Relaxed structures from a DFT study of Al on Si's site at the 30° Shockley partial in Si (Fd-3m)

They can include metastable forms and reference structures, such as a clean host or a free molecule. Learned potentials proposed many of the starting structures, and made any amorphous part.

The defect in the perfect supercell (AlSi575), relaxed in r2SCAN:
576
Lattice="20.0042 -18.8602 0 20.0042 18.8602 0 0 0 15.3993" pbc="T T T"
Si 20.004 -16.503 0
Si 22.226 -15.718 0.001
Si 15.559 -13.358 0
Si 22.226 -13.36 0
Si 17.781 -12.573 0
Si 24.447 -12.575 0.001
Si 11.114 -10.216 -0.001
Si 17.781 -10.215 0
Si 24.448 -10.217 0.001
Si 13.336 -9.431 0
Si 20.003 -9.431 0
Si 26.669 -9.432 0
Si 13.336 -7.072 -0.001
Si 20.003 -7.073 0
Si 26.654 -7.07 0.013
Si 8.891 -6.287 0
Si 15.558 -6.287 0
Si 22.224 -6.288 0.001
Si 8.891 -3.928 -0.001
Si 15.559 -3.928 0
Si 22.228 -3.93 0
Si 4.445 -3.144 0
Si 11.114 -3.143 0
Si 17.782 -3.144 0
Si 24.451 -3.146 -0.001
Si 4.446 -0.786 0
Si 11.114 -0.784 0
Si 17.783 -0.786 0
Si 24.451 -0.788 -0.001
Si 31.112 -0.774 0.01
Si 37.787 -0.787 -0.001
Si 0 -0.001 0.001
Si 6.668 0 0
Si 13.336 0.001 0
Si 20.005 -0.001 0
Si 26.674 -0.003 -0.001
Si 33.34 -0.002 -0.001
Si 6.668 2.358 0
Si 13.336 2.361 0
Si 20.005 2.358 0
Si 26.672 2.356 -0.001
Si 33.341 2.358 0
Si 8.89 3.144 0.001
Si 15.559 3.144 0
Si 22.227 3.143 0
Si 28.894 3.143 0
Si 35.563 3.143 0
Si 8.891 5.503 -0.001
Si 15.559 5.503 0
Si 22.227 5.501 0
Si 28.894 5.502 -0.001
Si 11.113 6.294 0.001
Si 17.781 6.288 0.001
Si 24.449 6.286 0
Si 31.117 6.285 0
Si 17.78 8.647 -0.001
Si 24.45 8.644 -0.001
Si 13.347 9.426 0.022
Si 20.003 9.431 0.001
Si 26.672 9.43 0
Si 13.367 11.772 0.045
Si 20.006 11.789 -0.001
Si 26.673 11.789 -0.001
Si 15.57 12.563 0.021
Si 22.228 12.573 0
Si 22.227 14.931 -0.001
Si 17.775 15.714 0
Si 18.892 -15.718 1.925
Si 18.892 -13.36 1.925
Si 25.561 -13.358 1.925
Si 14.447 -12.574 1.925
Si 21.114 -12.575 1.926
Si 14.447 -10.215 1.925
Si 21.114 -10.217 1.926
Si 27.785 -10.213 1.923
Si 10.002 -9.431 1.925
Si 16.669 -9.43 1.925
Si 23.335 -9.431 1.926
Si 10.003 -7.072 1.924
Si 16.669 -7.072 1.925
Si 23.326 -7.073 1.93
Si 30.012 -7.068 1.916
Si 12.225 -6.287 1.924
Si 18.891 -6.288 1.925
Si 25.544 -6.289 1.932
Si 32.243 -6.299 1.937
Si 5.557 -3.928 1.924
Si 12.225 -3.928 1.924
Si 18.893 -3.93 1.924
Si 25.561 -3.931 1.925
Si 32.229 -3.935 1.917
Si 7.779 -3.144 1.925
Si 14.447 -3.143 1.925
Si 21.116 -3.145 1.925
Si 27.786 -3.148 1.92
Si 34.45 -3.148 1.922
Si 1.113 -0.785 1.925
Si 7.78 -0.785 1.925
Si 14.448 -0.784 1.924
Si 21.116 -0.787 1.924
Si 27.784 -0.788 1.924
Si 34.452 -0.788 1.923
Si 3.334 0 1.925
Si 10.002 0 1.926
Si 16.671 -0.001 1.925
Si 23.339 -0.002 1.924
Si 30.003 0.009 1.93
Si 36.673 -0.002 1.924
Si 3.335 2.358 1.925
Si 10.002 2.358 1.925
Si 16.671 2.358 1.925
Si 23.339 2.356 1.924
Si 30.003 2.366 1.928
Si 36.674 2.357 1.925
Si 5.556 3.144 1.925
Si 12.224 3.144 1.926
Si 18.893 3.143 1.925
Si 25.561 3.142 1.925
Si 32.228 3.143 1.925
Si 12.225 5.503 1.924
Si 18.893 5.502 1.925
Si 25.561 5.5 1.924
Si 32.229 5.502 1.925
Si 7.779 6.288 1.925
Si 14.453 6.273 1.934
Si 21.115 6.287 1.925
Si 27.783 6.286 1.925
Si 14.452 8.627 1.931
Si 21.116 8.645 1.924
Si 27.784 8.645 1.924
Si 10.004 9.432 1.923
Si 16.67 9.43 1.928
Si 23.338 9.43 1.925
Si 16.693 11.792 1.931
Si 23.34 11.788 1.924
Si 18.909 12.573 1.934
Si 25.562 12.574 1.925
Si 18.894 14.932 1.923
Si 21.116 15.717 1.925
Si 20.004 -16.503 3.85
Si 22.226 -15.717 3.85
Si 15.558 -13.36 3.85
Si 22.227 -13.359 3.85
Si 24.449 -12.573 3.85
Si 11.113 -10.215 3.849
Si 17.78 -10.216 3.85
Si 24.45 -10.215 3.85
Si 13.335 -9.43 3.85
Si 26.672 -9.43 3.849
Si 13.335 -7.072 3.849
Si 26.672 -7.071 3.848
Si 8.892 -6.287 3.849
Si 15.557 -6.287 3.85
Si 28.897 -6.291 3.844
Si 8.892 -3.928 3.849
Si 15.559 -3.928 3.849
Si 22.226 -3.93 3.85
Si 28.897 -3.931 3.847
Si 35.563 -3.93 3.848
Si 11.114 -3.144 3.85
Si 17.782 -3.145 3.85
Si 24.449 -3.145 3.85
Si 31.121 -3.148 3.843
Si 4.447 -0.785 3.85
Si 11.114 -0.785 3.85
Si 17.783 -0.787 3.849
Si 24.449 -0.787 3.85
Si 31.117 -0.787 3.848
Si 37.786 -0.787 3.849
Si -0.001 -0.001 3.85
Si 20.005 -0.001 3.85
Si 26.672 -0.002 3.85
Si 33.34 -0.003 3.849
Si 6.669 2.359 3.85
Si 13.337 2.359 3.85
Si 20.005 2.357 3.849
Si 26.672 2.357 3.85
Si 33.34 2.356 3.849
Si 22.227 3.143 3.85
Si 35.562 3.142 3.85
Si 8.892 5.503 3.849
Si 22.227 5.5 3.849
Si 24.45 6.286 3.85
Si 31.117 6.286 3.85
Si 11.115 8.648 3.848
Si 17.783 8.645 3.85
Si 24.451 8.644 3.849
Si 26.672 9.431 3.849
Si 26.675 11.789 3.848
Si 15.56 12.571 3.85
Si 22.229 14.932 3.85
Si 17.781 15.715 3.849
Si 17.78 -12.574 3.85
Si 20.002 -9.431 3.851
Si 19.998 -7.073 3.852
Si 22.218 -6.288 3.854
Si 4.446 -3.143 3.85
Si 6.669 0 3.85
Si 13.336 0 3.85
Si 8.891 3.144 3.85
Si 15.562 3.136 3.854
Si 28.892 3.147 3.853
Si 15.563 5.493 3.856
Si 28.893 5.505 3.851
Si 11.114 6.288 3.85
Si 17.783 6.286 3.852
Si 13.339 9.429 3.85
Si 20.006 9.429 3.852
Si 13.334 11.791 3.86
Si 20.017 11.788 3.855
Si 22.236 12.574 3.854
Si 18.892 -15.718 5.775
Si 18.892 -13.36 5.774
Si 25.562 -13.358 5.774
Si 14.446 -12.574 5.775
Si 21.115 -12.574 5.775
Si 14.447 -10.216 5.774
Si 21.115 -10.216 5.774
Si 27.784 -10.213 5.774
Si 10.002 -9.43 5.775
Si 16.668 -9.431 5.775
Si 23.337 -9.431 5.775
Si 10.003 -7.071 5.774
Si 16.666 -7.072 5.775
Si 23.337 -7.073 5.774
Si 30.006 -7.07 5.774
Si 12.224 -6.287 5.775
Si 18.886 -6.287 5.775
Si 25.561 -6.289 5.774
Si 32.231 -6.289 5.776
Si 5.559 -3.928 5.774
Si 12.225 -3.928 5.774
Si 18.892 -3.929 5.775
Si 25.562 -3.93 5.774
Si 32.227 -3.929 5.773
Si 7.78 -3.143 5.775
Si 14.447 -3.144 5.775
Si 21.115 -3.144 5.775
Si 27.786 -3.147 5.774
Si 34.451 -3.146 5.774
Si 1.112 -0.786 5.774
Si 7.781 -0.785 5.774
Si 14.448 -0.785 5.775
Si 21.115 -0.786 5.774
Si 27.784 -0.788 5.773
Si 34.451 -0.787 5.774
Si 3.334 0 5.775
Si 10.003 0.001 5.775
Si 16.672 -0.005 5.776
Si 23.337 0 5.775
Si 30.007 -0.002 5.774
Si 36.673 -0.002 5.774
Si 3.334 2.358 5.774
Si 10.003 2.359 5.775
Si 16.674 2.351 5.775
Si 23.338 2.357 5.774
Si 30.006 2.358 5.774
Si 36.674 2.357 5.774
Si 5.557 3.144 5.775
Si 12.225 3.144 5.775
Si 18.894 3.142 5.775
Si 25.56 3.143 5.775
Si 32.228 3.142 5.774
Si 12.225 5.503 5.775
Si 18.895 5.5 5.775
Si 25.561 5.501 5.774
Si 32.228 5.501 5.774
Si 7.78 6.288 5.775
Si 14.449 6.285 5.777
Si 21.118 6.286 5.775
Si 27.781 6.29 5.774
Si 14.447 8.645 5.775
Si 21.118 8.643 5.775
Si 27.783 8.648 5.774
Si 10.003 9.431 5.775
Si 16.67 9.43 5.776
Si 23.341 9.43 5.775
Si 16.672 11.79 5.774
Si 23.349 11.788 5.774
Si 18.896 12.573 5.775
Si 25.568 12.574 5.775
Si 18.894 14.932 5.774
Si 21.116 15.717 5.775
Si 20.004 -16.503 7.699
Si 22.227 -15.717 7.7
Si 15.558 -13.36 7.699
Si 22.227 -13.359 7.699
Si 17.78 -12.574 7.699
Si 24.449 -12.573 7.7
Si 11.113 -10.215 7.699
Si 17.78 -10.216 7.699
Si 24.45 -10.215 7.699
Si 13.335 -9.43 7.7
Si 20.002 -9.431 7.699
Si 26.672 -9.43 7.701
Si 13.335 -7.071 7.7
Si 19.998 -7.073 7.697
Si 26.671 -7.071 7.7
Si 8.892 -6.287 7.701
Si 15.556 -6.287 7.701
Si 22.219 -6.288 7.696
Si 28.896 -6.29 7.704
Si 8.892 -3.928 7.7
Si 15.559 -3.928 7.7
Si 22.227 -3.93 7.698
Si 28.896 -3.93 7.7
Si 35.562 -3.929 7.7
Si 4.447 -3.143 7.699
Si 11.114 -3.143 7.7
Si 17.782 -3.145 7.701
Si 24.45 -3.145 7.699
Si 31.12 -3.147 7.703
Si 4.447 -0.785 7.699
Si 11.114 -0.785 7.7
Si 17.783 -0.787 7.701
Si 24.449 -0.787 7.698
Si 31.116 -0.786 7.698
Si 37.786 -0.786 7.699
Si 0 -0.001 7.7
Si 6.669 0.001 7.7
Si 13.336 0 7.7
Si 20.005 -0.001 7.7
Si 26.672 -0.002 7.699
Si 33.339 -0.002 7.7
Si 6.669 2.359 7.699
Si 13.337 2.359 7.7
Si 20.005 2.357 7.7
Si 26.672 2.357 7.698
Si 33.34 2.357 7.699
Si 8.891 3.145 7.7
Si 15.562 3.137 7.698
Si 22.227 3.143 7.701
Si 28.892 3.148 7.696
Si 35.562 3.142 7.7
Si 8.892 5.503 7.7
Si 15.563 5.494 7.696
Si 22.228 5.5 7.7
Si 28.894 5.505 7.697
Si 11.114 6.289 7.7
Si 17.783 6.286 7.7
Si 24.45 6.286 7.7
Si 31.117 6.287 7.699
Si 11.114 8.648 7.701
Si 17.783 8.645 7.7
Si 24.451 8.644 7.7
Si 13.338 9.43 7.702
Si 20.006 9.43 7.699
Si 26.672 9.431 7.7
Si 13.333 11.792 7.689
Si 20.017 11.788 7.694
Si 26.675 11.789 7.701
Si 15.56 12.571 7.7
Si 22.236 12.574 7.696
Si 22.229 14.932 7.699
Si 17.781 15.715 7.7
Si 18.892 -15.717 9.624
Si 18.892 -13.359 9.624
Si 25.561 -13.358 9.624
Si 14.447 -12.573 9.624
Si 21.114 -12.574 9.624
Si 14.447 -10.215 9.624
Si 21.114 -10.217 9.623
Si 27.785 -10.213 9.626
Si 10.002 -9.431 9.625
Si 16.669 -9.43 9.625
Si 23.335 -9.431 9.624
Si 10.003 -7.072 9.625
Si 16.669 -7.072 9.624
Si 23.326 -7.073 9.618
Si 30.009 -7.068 9.631
Si 12.225 -6.287 9.625
Si 18.891 -6.288 9.625
Si 25.544 -6.289 9.617
Si 32.241 -6.297 9.613
Si 5.557 -3.928 9.624
Si 12.225 -3.928 9.625
Si 18.893 -3.93 9.624
Si 25.561 -3.93 9.623
Si 32.227 -3.932 9.629
Si 7.779 -3.144 9.625
Si 14.447 -3.143 9.625
Si 21.116 -3.145 9.625
Si 27.786 -3.148 9.628
Si 34.45 -3.147 9.627
Si 1.113 -0.785 9.624
Si 7.78 -0.785 9.624
Si 14.448 -0.784 9.625
Si 21.117 -0.787 9.624
Si 27.784 -0.787 9.623
Si 34.451 -0.787 9.624
Si 3.335 0.001 9.624
Si 10.002 0 9.625
Si 16.671 -0.001 9.626
Si 23.339 -0.002 9.625
Si 30.002 0.011 9.617
Si 36.673 -0.002 9.625
Si 3.335 2.358 9.624
Si 10.002 2.359 9.624
Si 16.671 2.358 9.626
Si 23.339 2.356 9.624
Si 30.003 2.367 9.619
Si 36.674 2.357 9.624
Si 5.557 3.144 9.625
Si 12.224 3.144 9.625
Si 18.893 3.144 9.625
Si 25.561 3.142 9.625
Si 32.229 3.144 9.624
Si 12.225 5.504 9.626
Si 18.893 5.502 9.625
Si 25.561 5.5 9.624
Si 32.229 5.502 9.623
Si 7.779 6.288 9.625
Si 14.452 6.276 9.619
Si 21.116 6.287 9.625
Si 27.783 6.286 9.625
Si 14.451 8.63 9.62
Si 21.116 8.645 9.625
Si 27.784 8.645 9.625
Si 10.003 9.433 9.628
Si 16.67 9.431 9.624
Si 23.338 9.43 9.625
Si 16.692 11.792 9.617
Si 23.34 11.788 9.625
Si 18.909 12.573 9.616
Si 25.562 12.574 9.625
Si 18.895 14.932 9.624
Si 21.116 15.717 9.624
Si 20.005 -16.502 11.549
Si 22.226 -15.717 11.549
Si 15.559 -13.358 11.548
Si 22.226 -13.359 11.549
Si 17.781 -12.573 11.549
Si 24.447 -12.575 11.549
Si 11.114 -10.216 11.549
Si 17.781 -10.215 11.549
Si 24.449 -10.216 11.548
Si 13.336 -9.431 11.55
Si 20.003 -9.431 11.55
Si 13.336 -7.072 11.549
Si 20.003 -7.073 11.549
Si 26.655 -7.069 11.535
Si 8.891 -6.287 11.55
Si 15.558 -6.287 11.55
Si 22.224 -6.288 11.549
Si 8.891 -3.928 11.549
Si 15.559 -3.928 11.549
Si 22.227 -3.93 11.549
Si 28.902 -3.935 11.549
Si 4.445 -3.143 11.549
Si 11.114 -3.143 11.55
Si 17.782 -3.144 11.55
Si 24.45 -3.146 11.55
Si 4.446 -0.785 11.549
Si 11.114 -0.784 11.549
Si 17.783 -0.786 11.549
Si 24.451 -0.788 11.549
Si 31.111 -0.773 11.535
Si 37.787 -0.786 11.549
Si 0 -0.001 11.549
Si 6.668 0 11.549
Si 20.005 -0.001 11.55
Si 26.674 -0.003 11.549
Si 33.339 -0.002 11.55
Si 6.668 2.358 11.549
Si 20.005 2.358 11.55
Si 26.672 2.356 11.549
Si 33.341 2.358 11.548
Si 8.891 3.144 11.549
Si 22.227 3.143 11.55
Si 28.894 3.143 11.549
Si 35.563 3.144 11.549
Si 22.227 5.501 11.55
Si 28.894 5.502 11.549
Si 24.449 6.286 11.55
Si 31.117 6.285 11.549
Si 24.45 8.645 11.549
Si 13.346 9.428 11.534
Si 20.003 9.431 11.55
Si 26.672 9.43 11.55
Si 13.367 11.774 11.5
Si 26.674 11.789 11.549
Si 15.57 12.564 11.53
Si 22.227 14.931 11.549
Si 17.777 15.715 11.549
Si 26.669 -9.431 11.551
Si 28.87 -6.299 11.552
Si 35.561 -3.933 11.551
Si 31.118 -3.126 11.551
Si 13.336 0.001 11.55
Si 13.336 2.361 11.55
Si 15.56 3.144 11.551
Si 8.891 5.503 11.55
Si 15.559 5.503 11.551
Si 11.113 6.294 11.551
Si 17.781 6.289 11.55
Si 17.78 8.647 11.55
Si 11.116 8.655 11.555
Si 20.006 11.789 11.55
Si 22.228 12.573 11.55
Si 18.897 -15.711 13.474
Si 18.895 -13.355 13.474
Si 25.553 -13.368 13.474
Si 14.447 -12.575 13.474
Si 21.117 -12.571 13.475
Si 14.447 -10.216 13.474
Si 21.117 -10.214 13.474
Si 27.774 -10.234 13.474
Si 10.002 -9.431 13.475
Si 16.669 -9.431 13.475
Si 23.338 -9.43 13.474
Si 29.981 -9.435 13.475
Si 10.003 -7.072 13.474
Si 16.669 -7.072 13.474
Si 23.337 -7.071 13.474
Si 29.948 -7.09 13.473
Si 12.225 -6.287 13.475
Si 18.891 -6.288 13.475
Si 25.559 -6.29 13.474
Al 32.226 -6.294 13.477
Si 5.557 -3.928 13.474
Si 12.225 -3.928 13.474
Si 18.893 -3.929 13.474
Si 25.563 -3.931 13.473
Si 32.233 -3.865 13.472
Si 7.78 -3.143 13.475
Si 14.448 -3.143 13.475
Si 21.116 -3.145 13.475
Si 27.787 -3.149 13.473
Si 34.452 -3.123 13.474
Si 1.11 -0.788 13.474
Si 7.78 -0.784 13.474
Si 14.448 -0.784 13.474
Si 21.116 -0.787 13.474
Si 27.785 -0.789 13.473
Si 34.468 -0.771 13.473
Si 3.331 -0.003 13.474
Si 10.002 0.001 13.475
Si 16.671 -0.001 13.475
Si 23.339 -0.002 13.474
Si 30.008 -0.003 13.473
Si 36.684 0.012 13.474
Si 3.331 2.353 13.474
Si 10.003 2.361 13.474
Si 16.671 2.358 13.475
Si 23.339 2.357 13.474
Si 30.006 2.357 13.473
Si 36.681 2.367 13.473
Si 5.551 3.137 13.475
Si 12.225 3.147 13.475
Si 18.893 3.144 13.475
Si 25.561 3.142 13.474
Si 32.229 3.14 13.474
Si 12.225 5.508 13.475
Si 18.892 5.502 13.475
Si 25.561 5.5 13.474
Si 32.229 5.5 13.474
Si 7.767 6.274 13.475
Si 14.447 6.294 13.476
Si 21.115 6.287 13.475
Si 27.783 6.287 13.474
Si 21.115 8.646 13.474
Si 27.784 8.645 13.474
Si 14.441 8.655 13.476
Si 16.666 9.433 13.475
Si 23.338 9.43 13.475
Si 16.663 11.793 13.475
Si 23.34 11.789 13.474
Si 18.887 12.571 13.475
Si 25.562 12.574 13.475
Si 18.89 14.93 13.474
Si 21.113 15.715 13.474
Si 28.87 -6.3 15.397
Si 28.901 -3.935 15.395
Si 35.56 -3.934 15.394
Si 31.119 -3.128 15.396
Si 11.117 8.655 15.393
